Computed properties of Cs4MoS4 (P-43m)

Cs4MoS4 was built from Rb4MoS4 (P-43m; itself a randomly generated crystal) by replacing Rb by Cs.

Method
VASP relaxed the cell in PBEsol, with PBE PAW potentials (S, Mo_sv, Cs_sv), a 450 eV cutoff, Gaussian smearing of 0.1 eV. That geometry also served for the hybrid HSEsol (VASP). A copy was also relaxed with the machine-learned potential MACE-MPA-0.

Computing times, on virtual CPUs of a shared Intel Xeon server
Method | k-points | One run
PBEsol (VASP) | 5×5×5 | 3.1 min on 1 CPU
HSEsol (VASP) | 3×3×3 | 3.6 min on 8 CPUs
MACE-MPA-0 | n/a | under 1 s on 1 CPU
One run is the wall time to compute the 9-atom cell from scratch, at fixed geometry with those k-points, plus any analysis of its bands, orbitals and charges, which differs between methods.

The formation energy's elemental references include the S8 molecule. Bulk Cs4MoS4 was computed with parallel spins. At its relaxed geometry under PBEsol, one antiparallel start ends within 15 meV per magnetic atom, so the true order is left open.

Structure
The crystal is cubic, P-43m (No. 215), with a = 6.864 Å. Its sites are S 4e (0.307, 0.307, 0.693); Cs 4e (0.207, 0.207, 0.207); Mo 1b (1/2, 1/2, 1/2).

Stability
At 0 K, PBEsol finds no imaginary vibration at the zone centre.

Properties
Band gap (eV): PBEsol gives 0.24, HSEsol gives 1.45
Formation energy (eV/atom): PBEsol gives −0.900, MACE-MPA-0 gives −0.925
Spin moment per atom (μB): PBEsol gives 0.22, HSEsol gives 0.22
Volume per atom (Å³): PBEsol gives 35.93, MACE-MPA-0 gives 40.01
Bulk modulus (GPa): MACE-MPA-0 gives 13
Highest TO phonon at Γ (cm⁻¹): PBEsol gives 362, MACE-MPA-0 gives 318

The PBEsol gap is so narrow that the bands may be crossed or inverted.